Relaxed structures from a DFT study of Cl on S's site in free-standing monolayer MoS2 (2H) under 2% biaxial compression

They can include metastable forms and reference structures, such as a clean host or a free molecule. Learned potentials proposed many of the starting structures, and made any amorphous part.

A slab (ClMo36S71, charge -1), relaxed in HSE06:
108
Lattice="18.5239 0 0 -9.262 16.0422 0 0 0 19" pbc="T T F"
S 3.122 1.766 7.635
S 1.546 4.492 7.636
S -0.04 1.76 7.746
S 6.193 1.777 7.683
S 9.275 1.781 7.712
S 12.364 1.781 7.737
S 4.644 4.464 7.675
S 7.734 4.459 7.701
S 10.82 4.457 7.729
S -3.084 7.105 7.746
S -0.011 7.124 7.709
S 3.091 7.148 7.684
S 6.185 7.142 7.701
S 9.273 7.136 7.723
S 12.357 7.128 7.739
S -4.635 9.802 7.737
S -1.55 9.799 7.723
S 1.542 9.81 7.707
S 4.637 9.815 7.712
S 7.726 9.816 7.73
S 10.807 9.811 7.739
S -6.195 12.493 7.746
S -3.094 12.473 7.723
S 0 12.477 7.716
S 3.094 12.485 7.723
S 6.181 12.49 7.738
S -4.641 15.143 7.708
S -1.538 15.145 7.707
S 1.554 15.152 7.723
S 4.649 15.161 7.749
S 15.48 1.795 7.805
S -1.551 4.394 7.772
S 13.905 4.448 7.752
S 9.261 12.492 7.753
S -7.776 15.175 7.773
S 7.752 15.182 7.806
Mo 1.57 2.686 9.122
Mo 4.639 2.672 9.232
Mo 3.09 5.354 9.232
Mo 3.087 0.023 9.267
Mo 6.176 0.003 9.265
Mo 9.262 -0.001 9.281
Mo 7.719 2.673 9.267
Mo 10.805 2.67 9.294
Mo 13.881 2.675 9.326
Mo 0.019 5.335 9.268
Mo 9.265 5.348 9.284
Mo 12.354 5.346 9.309
Mo 15.439 5.331 9.329
Mo 6.18 5.35 9.256
Mo -4.626 8.018 9.307
Mo -1.537 8.018 9.294
Mo 1.547 8.02 9.265
Mo 4.631 8.022 9.268
Mo 7.72 8.023 9.285
Mo 10.809 8.023 9.301
Mo -6.175 10.7 9.307
Mo -3.086 10.695 9.296
Mo 0 10.694 9.283
Mo 3.086 10.694 9.281
Mo 6.172 10.696 9.295
Mo 9.263 10.699 9.31
Mo -4.63 13.375 9.294
Mo -1.544 13.368 9.283
Mo 1.542 13.367 9.287
Mo 4.629 13.369 9.306
Mo 7.713 13.358 9.327
Mo 10.792 13.379 9.33
Mo 3.086 16.04 9.306
Mo 6.168 16.038 9.35
Mo -0.009 0.062 9.403
Mo -1.497 2.635 9.403
S 3.04 1.822 10.794
S 6.158 1.789 10.826
S 9.248 1.781 10.849
S 1.555 4.393 10.793
S 4.623 4.451 10.801
S 7.707 4.454 10.837
S 0.02 7.114 10.84
S 3.085 7.111 10.827
S 6.168 7.121 10.837
S 1.545 9.793 10.844
S 4.623 9.791 10.849
S -4.634 15.176 10.839
S -1.552 15.157 10.843
S 12.328 1.777 10.88
S 15.397 1.78 10.911
S -1.505 4.479 10.894
S 10.796 4.454 10.863
S 13.887 4.457 10.894
S -3.075 7.132 10.874
S 9.256 7.126 10.857
S 12.35 7.132 10.874
S -4.625 9.807 10.87
S -1.535 9.803 10.86
S 7.712 9.796 10.863
S 10.808 9.803 10.874
S -6.166 12.487 10.874
S -3.083 12.484 10.86
S -0.003 12.475 10.852
S 3.077 12.468 10.859
S 6.159 12.462 10.881
S 9.26 12.472 10.895
S 1.531 15.146 10.859
S 4.609 15.138 10.892
S 7.697 15.119 10.911
S -7.678 15.175 10.894
Cl -0.272 1.629 11.365

A slab (ClMo36S71, charge -1), relaxed in HSE06:
108
Lattice="18.5239 0 0 -9.262 16.0422 0 0 0 19" pbc="T T F"
S 0.023 1.796 7.735
S 6.161 1.785 7.716
S 9.254 1.781 7.698
S 12.341 1.78 7.682
S 15.422 1.785 7.653
S -1.532 4.473 7.674
S 4.623 4.451 7.723
S 7.711 4.454 7.705
S 10.801 4.454 7.688
S 13.893 4.457 7.681
S -3.082 7.139 7.681
S 0.009 7.118 7.709
S 3.083 7.116 7.716
S 6.169 7.124 7.705
S 9.258 7.128 7.692
S 12.35 7.131 7.684
S -4.627 9.806 7.685
S -1.539 9.803 7.693
S 1.543 9.797 7.702
S 4.626 9.797 7.698
S 7.714 9.8 7.688
S 10.807 9.803 7.684
S -6.164 12.476 7.681
S -3.085 12.481 7.693
S -0.002 12.476 7.696
S 3.082 12.472 7.692
S 6.168 12.471 7.683
S 9.263 12.476 7.681
S 1.537 15.148 7.691
S 4.627 15.149 7.683
S 7.713 15.136 7.653
S -7.698 15.152 7.674
S -4.637 15.165 7.708
S -1.55 15.154 7.701
S 3.054 1.807 7.76
S 1.548 4.415 7.76
Mo 15.442 0.003 9.242
Mo 13.89 2.668 9.244
Mo 16.948 2.673 9.2
Mo 12.349 5.347 9.25
Mo -3.088 5.357 9.242
Mo 9.262 10.694 9.25
Mo -7.71 13.363 9.242
Mo 7.713 13.369 9.244
Mo 9.246 16.015 9.2
Mo 3.087 0.004 9.288
Mo 12.346 -0.002 9.253
Mo 4.634 2.678 9.3
Mo 7.719 2.672 9.273
Mo 10.806 2.672 9.258
Mo 0.003 5.344 9.289
Mo 3.093 5.347 9.3
Mo 6.175 5.347 9.28
Mo 9.263 5.347 9.262
Mo -4.629 8.023 9.252
Mo -1.544 8.022 9.262
Mo 1.542 8.022 9.278
Mo 4.63 8.022 9.274
Mo 7.718 8.022 9.262
Mo 10.807 8.022 9.253
Mo -6.172 10.696 9.252
Mo -3.086 10.695 9.258
Mo 0 10.695 9.265
Mo 3.085 10.695 9.266
Mo 6.173 10.695 9.258
Mo -4.63 13.368 9.262
Mo -1.544 13.368 9.265
Mo 1.542 13.368 9.261
Mo 4.628 13.367 9.253
Mo -3.087 16.039 9.278
Mo -0.001 16.04 9.266
Mo 1.532 2.667 9.376
S 9.27 1.781 10.834
S 12.357 1.781 10.821
S 15.452 1.775 10.813
S -1.562 4.432 10.813
S 7.728 4.457 10.84
S 10.813 4.456 10.825
S 13.898 4.454 10.809
S -3.09 7.126 10.823
S -0.009 7.135 10.845
S 6.18 7.137 10.84
S 9.268 7.133 10.827
S 12.352 7.129 10.819
S -4.632 9.803 10.822
S -1.547 9.804 10.83
S 1.542 9.81 10.839
S 4.634 9.811 10.834
S 7.722 9.81 10.825
S 10.806 9.806 10.819
S -6.179 12.477 10.823
S -3.089 12.474 10.83
S 0.001 12.478 10.833
S 3.09 12.482 10.829
S 6.178 12.485 10.821
S 9.263 12.482 10.809
S -7.748 15.147 10.813
S -4.631 15.141 10.844
S -1.539 15.146 10.839
S 1.549 15.151 10.829
S 4.639 15.155 10.813
S 7.72 15.168 10.813
S 3.121 1.768 10.879
S 6.188 1.777 10.851
S 1.548 4.492 10.879
S 4.643 4.463 10.867
S 3.09 7.144 10.851
Cl 0.184 1.889 11.347

A slab (ClMo36S71, charge -2, net moment 1 μB), relaxed in r2SCAN+rVV10:
108
Lattice="18.6531 0 0 -9.3265 16.154 0 0 0 19" pbc="T T F"
S -0.002 1.793 7.567
S 3.128 1.785 7.571
S 6.23 1.789 7.617
S 9.34 1.793 7.642
S 1.555 4.507 7.573
S 4.672 4.492 7.606
S 7.782 4.487 7.632
S -0.013 7.165 7.636
S 3.11 7.192 7.617
S 6.223 7.188 7.632
S -1.558 9.868 7.647
S 1.553 9.876 7.636
S 4.669 9.883 7.643
S -3.113 12.562 7.647
S 0.003 12.565 7.642
S -4.681 15.251 7.635
S -1.551 15.252 7.636
S 12.455 1.792 7.658
S 15.598 1.819 7.721
S -1.57 4.402 7.703
S 10.89 4.487 7.653
S 13.994 4.484 7.67
S -3.105 7.166 7.653
S 9.334 7.184 7.65
S 12.441 7.179 7.66
S -4.664 9.872 7.656
S 7.776 9.88 7.654
S 10.884 9.876 7.66
S -6.228 12.574 7.653
S 3.117 12.573 7.65
S 6.226 12.583 7.658
S 9.326 12.57 7.671
S -7.854 15.286 7.703
S 1.567 15.258 7.65
S 4.692 15.272 7.669
S 7.822 15.292 7.724
Mo 1.554 2.688 9.076
Mo 3.096 0.02 9.202
Mo 6.213 0 9.203
Mo 4.664 2.692 9.175
Mo 7.771 2.689 9.206
Mo 10.888 2.687 9.228
Mo 0.01 5.362 9.203
Mo 3.11 5.384 9.175
Mo 6.218 5.384 9.198
Mo 9.326 5.383 9.221
Mo 12.436 5.386 9.238
Mo 15.53 5.39 9.246
Mo -4.654 8.077 9.234
Mo -1.551 8.072 9.224
Mo 1.552 8.072 9.203
Mo 4.66 8.077 9.207
Mo 7.771 8.077 9.221
Mo 10.885 8.079 9.233
Mo -6.213 10.777 9.234
Mo -3.106 10.77 9.227
Mo 0 10.769 9.218
Mo 3.108 10.769 9.218
Mo 6.217 10.777 9.229
Mo 9.328 10.769 9.238
Mo 10.878 13.447 9.247
Mo -4.665 13.466 9.224
Mo -1.554 13.46 9.217
Mo 1.554 13.461 9.223
Mo 4.666 13.468 9.239
Mo 0 16.152 9.217
Mo 3.116 16.152 9.238
Mo 15.551 0.004 9.273
Mo -0.021 0.165 9.308
Mo -1.427 2.59 9.305
Mo 13.976 2.705 9.253
Mo 7.776 13.443 9.254
S 3.059 1.822 10.744
S 1.554 4.428 10.742
S 6.198 1.798 10.773
S 9.318 1.793 10.792
S 12.429 1.789 10.823
S -1.535 4.469 10.811
S 4.652 4.48 10.756
S 7.76 4.483 10.784
S 10.874 4.486 10.806
S 13.986 4.494 10.824
S -3.097 7.184 10.818
S 0.011 7.155 10.782
S 3.102 7.16 10.774
S 6.209 7.17 10.785
S 9.322 7.177 10.8
S 12.437 7.183 10.812
S -4.657 9.875 10.808
S -1.548 9.869 10.8
S 1.553 9.861 10.788
S 4.658 9.864 10.792
S 7.768 9.866 10.807
S 10.885 9.872 10.812
S -6.207 12.572 10.819
S -3.107 12.57 10.8
S -0.002 12.563 10.796
S 3.103 12.559 10.802
S 6.21 12.561 10.824
S 9.331 12.558 10.825
S 7.769 15.244 10.85
S -7.775 15.283 10.812
S -4.678 15.278 10.782
S -1.564 15.26 10.788
S 1.548 15.254 10.801
S 4.661 15.255 10.83
S 15.531 1.798 10.85
Cl -0.172 1.694 11.433

A slab (ClMo36S71, charge -2, net moment 1 μB), relaxed in r2SCAN+rVV10:
108
Lattice="18.6531 0 0 -9.3265 16.154 0 0 0 19" pbc="T T F"
S 0 1.777 7.46
S 3.121 1.783 7.486
S 6.223 1.788 7.516
S 9.327 1.793 7.525
S 12.431 1.788 7.517
S 15.533 1.783 7.488
S -1.567 4.484 7.464
S 1.567 4.483 7.463
S 4.669 4.489 7.508
S 7.775 4.488 7.524
S 10.88 4.488 7.525
S 13.985 4.488 7.51
S -3.112 7.187 7.51
S 0 7.18 7.501
S 3.112 7.187 7.509
S 6.221 7.188 7.528
S 9.327 7.188 7.538
S 12.433 7.188 7.53
S -4.669 9.883 7.537
S -1.557 9.88 7.523
S 1.557 9.88 7.522
S 4.669 9.883 7.536
S -3.115 12.569 7.538
S 0 12.568 7.529
S 3.116 12.57 7.537
S -4.684 15.255 7.538
S -1.558 15.254 7.529
S 1.559 15.254 7.529
S 4.685 15.256 7.539
S 7.775 9.885 7.551
S 10.879 9.885 7.551
S -6.231 12.585 7.552
S 6.232 12.585 7.552
S 9.327 12.576 7.568
S -7.854 15.305 7.628
S 7.856 15.304 7.629
Mo -1.542 2.668 8.999
Mo 1.543 2.667 8.998
Mo 3.105 0.02 9.119
Mo 6.214 0 9.103
Mo 9.327 -0.001 9.103
Mo 12.44 0 9.104
Mo 15.55 0.019 9.12
Mo 4.664 2.692 9.078
Mo 7.77 2.69 9.099
Mo 10.884 2.69 9.1
Mo 13.99 2.692 9.08
Mo -3.104 5.381 9.071
Mo 0 5.36 9.051
Mo 3.104 5.381 9.069
Mo 6.215 5.385 9.094
Mo 9.327 5.385 9.105
Mo 12.438 5.385 9.096
Mo -4.657 8.077 9.102
Mo -1.551 8.074 9.086
Mo 1.552 8.074 9.085
Mo 4.657 8.077 9.101
Mo 7.77 8.08 9.115
Mo 10.884 8.079 9.115
Mo -6.214 10.779 9.124
Mo -3.106 10.771 9.109
Mo 0 10.77 9.101
Mo 3.106 10.771 9.108
Mo 6.214 10.779 9.123
Mo 9.327 10.774 9.134
Mo -4.663 13.468 9.122
Mo -1.553 13.462 9.108
Mo 1.554 13.462 9.108
Mo 4.664 13.468 9.122
Mo 7.779 13.45 9.15
Mo 10.875 13.45 9.151
Mo 0 0.194 9.256
S -1.524 4.427 10.625
S 1.526 4.426 10.624
S 0.001 7.145 10.644
S 3.066 1.823 10.658
S 6.204 1.8 10.673
S 9.327 1.796 10.676
S 12.45 1.799 10.674
S 15.588 1.823 10.658
S 4.646 4.484 10.655
S 7.766 4.486 10.675
S 10.887 4.486 10.676
S 14.007 4.484 10.657
S -3.092 7.16 10.665
S 3.093 7.16 10.664
S 6.207 7.173 10.68
S 9.327 7.176 10.686
S 12.446 7.173 10.681
S -4.654 9.866 10.687
S -1.548 9.86 10.676
S 1.549 9.86 10.675
S 4.654 9.866 10.686
S 7.766 9.868 10.7
S 10.888 9.869 10.701
S -6.205 12.569 10.714
S -3.102 12.564 10.69
S 0 12.561 10.682
S 3.103 12.564 10.69
S 6.205 12.568 10.714
S 9.327 12.563 10.725
S -7.759 15.27 10.726
S -4.667 15.273 10.691
S -1.556 15.261 10.68
S 1.557 15.26 10.68
S 4.667 15.272 10.691
S 7.76 15.269 10.727
Cl -0.001 1.525 11.54

A slab (ClMo36S71, charge +1), relaxed in HSE06:
108
Lattice="18.5239 0 0 -9.262 16.0422 0 0 0 19" pbc="T T F"
S -0.001 1.782 7.944
S 3.075 1.797 7.903
S 6.169 1.785 7.884
S 9.261 1.784 7.877
S 12.353 1.785 7.883
S 15.447 1.796 7.903
S -1.552 4.438 7.903
S 1.55 4.438 7.903
S 4.629 4.455 7.889
S 7.717 4.457 7.878
S 10.805 4.457 7.878
S 13.893 4.455 7.888
S -3.089 7.124 7.883
S -0.001 7.115 7.888
S 3.087 7.124 7.884
S 6.174 7.128 7.878
S 9.261 7.129 7.875
S 12.348 7.128 7.877
S -4.634 9.802 7.876
S -1.545 9.798 7.877
S 1.543 9.798 7.877
S 4.632 9.802 7.877
S 7.719 9.803 7.878
S 10.803 9.803 7.877
S -6.181 12.478 7.883
S -3.093 12.478 7.877
S -0.001 12.477 7.875
S 3.091 12.478 7.877
S 6.179 12.478 7.883
S 9.261 12.478 7.888
S -7.738 15.153 7.903
S -4.644 15.157 7.888
S -1.549 15.153 7.877
S 1.546 15.153 7.877
S 4.642 15.157 7.888
S 7.736 15.153 7.903
Mo 9.261 0.001 9.445
Mo 7.718 2.675 9.448
Mo 10.804 2.675 9.448
Mo 9.261 5.348 9.446
Mo 4.632 8.02 9.448
Mo 7.718 8.02 9.446
Mo 10.804 8.02 9.446
Mo 13.89 8.02 9.447
Mo -3.089 10.693 9.445
Mo -0.001 10.693 9.444
Mo 3.087 10.693 9.445
Mo 6.175 10.692 9.448
Mo 12.347 10.692 9.447
Mo -1.546 13.369 9.444
Mo 1.544 13.369 9.444
Mo 3.076 0.005 9.466
Mo 6.171 0.002 9.451
Mo 12.351 0.002 9.451
Mo 15.445 0.005 9.466
Mo 1.558 2.682 9.486
Mo 4.634 2.675 9.464
Mo 13.888 2.676 9.463
Mo 16.964 2.682 9.486
Mo -0.001 5.335 9.466
Mo 3.091 5.349 9.464
Mo 6.176 5.348 9.451
Mo 12.346 5.348 9.451
Mo 15.431 5.349 9.463
Mo -1.546 8.017 9.45
Mo 1.544 8.017 9.451
Mo 9.261 10.691 9.45
Mo -4.635 13.368 9.451
Mo 4.633 13.368 9.451
Mo 7.717 13.363 9.463
Mo 10.805 13.363 9.463
Mo 9.261 16.023 9.486
S 3.109 1.783 11.04
S 6.185 1.781 11.023
S 9.261 1.781 11.016
S 12.337 1.781 11.023
S 15.413 1.782 11.04
S -1.557 4.475 11.04
S 1.555 4.475 11.04
S 4.642 4.462 11.029
S 7.722 4.457 11.018
S 10.801 4.457 11.017
S 13.88 4.463 11.029
S -3.094 7.139 11.022
S -0.001 7.132 11.023
S 3.092 7.139 11.023
S 6.177 7.132 11.018
S 9.261 7.129 11.015
S 12.345 7.132 11.017
S -4.632 9.803 11.015
S -1.545 9.805 11.014
S 1.542 9.805 11.014
S 4.63 9.803 11.016
S 7.717 9.799 11.017
S 10.806 9.799 11.017
S -6.169 12.467 11.022
S -3.087 12.476 11.014
S -0.001 12.476 11.011
S 3.085 12.476 11.014
S 6.168 12.467 11.023
S 9.261 12.462 11.029
S -7.709 15.13 11.04
S -4.63 15.149 11.023
S -1.543 15.149 11.014
S 1.541 15.149 11.014
S 4.628 15.149 11.023
S 7.707 15.13 11.039
Cl -0.001 1.782 11.125

A slab (ClMo36S71, net moment 1 μB), relaxed in HSE06:
108
Lattice="18.5239 0 0 -9.262 16.0422 0 0 0 19" pbc="T T F"
S 6.166 1.785 7.829
S 9.255 1.782 7.812
S 12.338 1.778 7.8
S 15.412 1.768 7.778
S -1.542 4.486 7.778
S 4.626 4.454 7.838
S 7.712 4.458 7.819
S 10.799 4.458 7.804
S 13.889 4.46 7.796
S -3.088 7.144 7.8
S 0.01 7.125 7.823
S 3.089 7.121 7.834
S 6.172 7.13 7.826
S 9.258 7.134 7.815
S 12.346 7.137 7.804
S -4.633 9.812 7.812
S -1.541 9.808 7.813
S 1.548 9.802 7.823
S 4.633 9.804 7.828
S 7.719 9.808 7.826
S 10.802 9.811 7.819
S -6.179 12.486 7.829
S -3.091 12.484 7.819
S 0.001 12.478 7.817
S 3.092 12.477 7.823
S 6.184 12.483 7.835
S 9.263 12.485 7.838
S 1.543 15.149 7.813
S 4.641 15.147 7.823
S -4.644 15.16 7.836
S -1.55 15.153 7.819
S 0.012 1.777 7.884
S 3.068 1.796 7.864
S 1.555 4.428 7.859
S -7.738 15.164 7.864
S 7.75 15.158 7.859
Mo 16.93 2.703 9.306
Mo 3.086 0.002 9.423
Mo 6.175 0.001 9.396
Mo 9.262 0.001 9.382
Mo 12.348 0.002 9.379
Mo 15.443 0.002 9.394
Mo 4.638 2.675 9.413
Mo 7.72 2.675 9.388
Mo 10.803 2.675 9.373
Mo 13.883 2.671 9.36
Mo 0.003 5.343 9.394
Mo 3.092 5.347 9.415
Mo 6.177 5.349 9.397
Mo 9.262 5.349 9.38
Mo -3.089 5.359 9.36
Mo 12.346 5.351 9.367
Mo -4.632 8.025 9.373
Mo -1.545 8.023 9.379
Mo 1.544 8.023 9.395
Mo 4.633 8.022 9.397
Mo 7.719 8.022 9.391
Mo 10.806 8.023 9.38
Mo -6.173 10.695 9.388
Mo -3.087 10.697 9.382
Mo 0.001 10.696 9.386
Mo 3.088 10.696 9.393
Mo 6.176 10.696 9.397
Mo 9.263 10.695 9.397
Mo -7.715 13.364 9.413
Mo -4.631 13.37 9.396
Mo -1.543 13.37 9.386
Mo 1.544 13.37 9.386
Mo 4.631 13.37 9.395
Mo 7.722 13.368 9.415
Mo 1.555 2.671 9.458
Mo -9.253 16.037 9.458
S 9.269 1.784 10.95
S 12.35 1.789 10.941
S 15.44 1.804 10.934
S -1.56 4.444 10.933
S 10.811 4.458 10.942
S 13.893 4.458 10.926
S -3.091 7.128 10.941
S 12.352 7.127 10.942
S -4.627 9.799 10.95
S 3.123 1.782 10.996
S 6.192 1.781 10.967
S 1.541 4.483 10.986
S 4.644 4.462 10.979
S 7.728 4.457 10.957
S -0.008 7.131 10.956
S 3.088 7.14 10.97
S 6.18 7.133 10.964
S 9.268 7.128 10.952
S -1.545 9.802 10.95
S 1.54 9.807 10.961
S 4.63 9.806 10.964
S 7.72 9.8 10.964
S 10.811 9.797 10.957
S -6.163 12.465 10.967
S -3.082 12.474 10.956
S 0 12.479 10.954
S 3.084 12.481 10.961
S 6.167 12.474 10.97
S 9.265 12.466 10.979
S -7.698 15.123 10.996
S -4.619 15.146 10.974
S 7.695 15.143 10.986
S -1.537 15.15 10.956
S 1.545 15.155 10.951
S 4.627 15.16 10.956
Cl 0.126 1.712 11.222

A slab (ClMo36S71, net moment 1 μB), relaxed in HSE06:
108
Lattice="18.5239 0 0 -9.262 16.0422 0 0 0 19" pbc="T T F"
S 6.165 1.784 7.83
S 9.253 1.781 7.813
S 12.336 1.777 7.801
S 15.411 1.767 7.778
S -1.543 4.486 7.779
S 4.625 4.453 7.839
S 7.71 4.457 7.82
S 10.797 4.457 7.805
S 13.887 4.459 7.796
S -3.089 7.144 7.8
S 0.008 7.125 7.824
S 3.087 7.12 7.836
S 6.171 7.129 7.827
S 9.256 7.133 7.816
S 12.344 7.137 7.805
S -4.634 9.812 7.813
S -1.542 9.807 7.814
S 1.547 9.801 7.824
S 4.632 9.803 7.829
S 7.717 9.807 7.827
S 10.801 9.81 7.82
S -6.181 12.485 7.83
S -3.093 12.483 7.82
S -0.001 12.478 7.818
S 3.091 12.476 7.824
S 6.183 12.482 7.836
S 9.262 12.484 7.839
S 1.541 15.148 7.814
S 4.639 15.146 7.824
S -4.645 15.159 7.837
S -1.551 15.153 7.82
S 0.011 1.776 7.884
S 3.067 1.795 7.865
S 1.553 4.427 7.86
S -7.739 15.163 7.865
S 7.748 15.157 7.859
Mo 16.929 2.702 9.306
Mo 3.085 0.002 9.424
Mo 6.174 0 9.397
Mo 9.26 0 9.383
Mo 12.347 0.002 9.38
Mo 15.441 0.002 9.395
Mo 4.637 2.675 9.414
Mo 7.718 2.674 9.389
Mo 10.802 2.674 9.374
Mo 13.882 2.671 9.361
Mo 0.001 5.343 9.395
Mo 3.09 5.346 9.416
Mo 6.175 5.348 9.398
Mo 9.261 5.348 9.381
Mo 12.345 5.35 9.368
Mo -3.09 5.359 9.361
Mo -4.633 8.024 9.374
Mo -1.546 8.022 9.38
Mo 1.542 8.022 9.396
Mo 4.631 8.021 9.398
Mo 7.718 8.021 9.392
Mo 10.804 8.022 9.381
Mo -6.175 10.695 9.389
Mo -3.088 10.696 9.383
Mo -0.001 10.695 9.387
Mo 3.086 10.695 9.395
Mo 6.175 10.695 9.398
Mo 9.262 10.694 9.398
Mo -7.716 13.363 9.414
Mo -4.632 13.369 9.397
Mo -1.545 13.369 9.387
Mo 1.543 13.369 9.387
Mo 4.63 13.369 9.396
Mo 7.721 13.367 9.416
Mo 1.553 2.671 9.459
Mo -9.255 16.036 9.459
S 12.349 1.788 10.942
S 15.439 1.803 10.935
S -1.561 4.443 10.934
S 10.81 4.457 10.943
S 13.891 4.457 10.926
S -3.092 7.127 10.942
S 12.351 7.126 10.943
S 3.122 1.781 10.997
S 6.191 1.78 10.968
S 9.268 1.783 10.951
S 1.539 4.482 10.987
S 4.642 4.461 10.98
S 7.727 4.456 10.958
S -0.01 7.131 10.957
S 3.087 7.139 10.971
S 6.178 7.132 10.965
S 9.266 7.127 10.953
S -4.629 9.798 10.951
S -1.547 9.801 10.951
S 1.539 9.807 10.962
S 4.629 9.805 10.965
S 7.718 9.8 10.965
S 10.81 9.796 10.958
S -6.165 12.465 10.968
S -3.084 12.473 10.957
S -0.001 12.478 10.955
S 3.082 12.48 10.962
S 6.166 12.473 10.971
S 9.263 12.465 10.98
S -7.7 15.122 10.996
S -4.62 15.145 10.975
S -1.538 15.15 10.957
S 7.694 15.142 10.987
S 1.544 15.155 10.952
S 4.625 15.159 10.957
Cl 0.125 1.711 11.222

A slab (ClMo36S71, charge -1, net moment 2 μB), relaxed in HSE06:
108
Lattice="18.5239 0 0 -9.262 16.0422 0 0 0 19" pbc="T T F"
S 6.163 1.785 7.74
S 9.254 1.781 7.724
S 12.339 1.78 7.705
S 15.421 1.783 7.675
S -1.537 4.48 7.689
S 4.624 4.452 7.748
S 7.71 4.454 7.731
S 10.799 4.455 7.714
S 13.891 4.46 7.702
S -3.084 7.142 7.705
S 0.009 7.123 7.73
S 3.084 7.118 7.74
S 6.169 7.124 7.731
S 9.258 7.127 7.719
S 12.349 7.132 7.709
S -4.626 9.806 7.711
S -1.539 9.805 7.718
S 1.544 9.799 7.727
S 4.626 9.797 7.724
S 7.714 9.798 7.714
S 10.808 9.802 7.709
S -6.162 12.474 7.706
S -3.083 12.481 7.719
S -0.001 12.477 7.722
S 3.082 12.473 7.717
S 6.168 12.47 7.705
S 9.264 12.474 7.703
S -7.694 15.145 7.69
S 1.537 15.148 7.717
S 4.628 15.149 7.706
S 7.711 15.136 7.676
S -4.632 15.162 7.73
S -1.548 15.153 7.727
S 0.02 1.794 7.756
S 3.058 1.805 7.776
S 1.549 4.419 7.776
Mo 16.949 2.692 9.219
Mo 9.262 16.006 9.219
Mo 3.087 0.001 9.306
Mo 12.348 -0.001 9.277
Mo 15.442 0.003 9.263
Mo 4.634 2.676 9.322
Mo 7.719 2.672 9.299
Mo 10.806 2.672 9.283
Mo 13.89 2.67 9.264
Mo 0.001 5.347 9.305
Mo 3.091 5.348 9.322
Mo 6.174 5.347 9.306
Mo 9.262 5.347 9.289
Mo 12.349 5.348 9.274
Mo -3.088 5.359 9.265
Mo -4.629 8.024 9.277
Mo -1.544 8.023 9.286
Mo 1.542 8.023 9.302
Mo 4.63 8.022 9.299
Mo 7.718 8.021 9.289
Mo 10.807 8.022 9.28
Mo -6.171 10.695 9.277
Mo -3.085 10.696 9.284
Mo 0 10.696 9.291
Mo 3.086 10.695 9.292
Mo 6.174 10.695 9.283
Mo 9.263 10.693 9.275
Mo -7.708 13.362 9.265
Mo -4.629 13.367 9.286
Mo -1.543 13.368 9.292
Mo 1.543 13.368 9.288
Mo 4.629 13.367 9.277
Mo 7.714 13.367 9.264
Mo -3.086 16.039 9.302
Mo 0 16.04 9.292
Mo 1.534 2.668 9.388
S 12.359 1.782 10.844
S 15.451 1.783 10.828
S -1.56 4.44 10.839
S 13.898 4.453 10.831
S -3.09 7.127 10.847
S 12.352 7.129 10.845
S -4.632 9.803 10.848
S 10.806 9.806 10.845
S -6.178 12.476 10.847
S 6.179 12.485 10.844
S 9.262 12.483 10.832
S -7.741 15.144 10.839
S 4.641 15.157 10.836
S 7.726 15.163 10.829
S 3.117 1.766 10.896
S 6.186 1.776 10.876
S 9.271 1.781 10.86
S 1.544 4.49 10.896
S 4.639 4.461 10.889
S 7.727 4.457 10.866
S 10.814 4.456 10.85
S -0.009 7.134 10.866
S 3.088 7.143 10.875
S 6.179 7.136 10.866
S 9.267 7.133 10.854
S -1.547 9.803 10.855
S 1.543 9.81 10.864
S 4.634 9.811 10.86
S 7.722 9.81 10.851
S -3.089 12.474 10.856
S 0.002 12.478 10.859
S 3.092 12.483 10.855
S -4.632 15.141 10.866
S -1.539 15.147 10.865
S 1.551 15.152 10.854
Cl 0.157 1.873 11.325
